Computed properties of Au2Al2STeSe2 (C2)

Au2Al2STeSe2 was derived from Ag2Al2STe3 (C2; itself a constructed crystal) by replacing 66.7% of the Te by Se in an ordered pattern, then replacing Ag by Au.

The geometry is from r2SCAN (our DFT code, 500 eV cutoff) under symmetry constraints. Single-point runs followed with the hybrid HSE06 (our DFT code). Values from PBEsol (our DFT code) follow a separate relaxation.

Computing times, on virtual CPUs of a shared Intel Xeon server
Method | k-points | One run
r2SCAN (our DFT code) | 5×5×5 | 2.8 min on 1 CPU
PBEsol (our DFT code) | 5×5×5 | 2 min on 1 CPU
MS2 (GPAW) | 5×5×5 | not given
MS0 (VASP) | 5×5×5 | not given
DD-r2SCANH (VASP) | 3×3×3 | not given
HSE06 (our DFT code) | 3×3×3 | 3.1 min on 1 CPU
One run is the wall time to compute the 8-atom cell from scratch, at fixed geometry with those k-points, plus any analysis of its bands, orbitals and charges, which differs between methods. One run of DD-r2SCANH (VASP) leaves out the run for its permittivity. Semilocal runs correct the energies, forces and stresses of HSE06 (our DFT code) for a coarse k-mesh, and a single run's time leaves them out.

A machine-learned potential finds that this structure, once disturbed, distorts and gains at least 44 meV per atom. Spin-orbit coupling is left out of the properties listed below, though the crystal holds Te. The formation energy's elemental references include the S8 molecule. The HSE06 k-mesh is coarse, which can put its gap about 0.05 eV off.

Property | r2SCAN | HSE06 | PBEsol
Band gap (eV) | 1.58 | 2.03 | 1.18
Formation energy (eV/atom) | −0.558 | n/a | −0.433
Volume per atom (Å³) | 24.70 | n/a | 23.90
Harmonic-mean electron mass (m_e) | 0.242 | 0.234 | 0.267
Harmonic-mean hole mass (m_e) | 0.68 | 0.66 | n/a
Mean electronic permittivity | 7.82 | n/a | n/a

In r2SCAN the valence edge is mainly Te p and Au d.

At 0 K, r2SCAN finds a vibration that is very soft or unstable, though PBEsol in the program VASP finds no imaginary vibration at the zone centre.

The crystal is monoclinic (C2). Its primitive cell in extended XYZ format, in Å:
8
Lattice="-6.8785 0.0052 0.0011 -4.3378 -5.3382 0.0011 2.4091 1.1454 5.3779" pbc="T T T"
Al -6.212 -2.814 2.075
Al -2.703 -1.146 3.305
S -4.923 -1.001 2.69
Au 0.524 0.459 4.02
Au -9.494 -4.304 1.36
Te -5.016 -3.911 0.001
Se -1.498 -2.04 1.416
Se -6.279 -4.313 3.964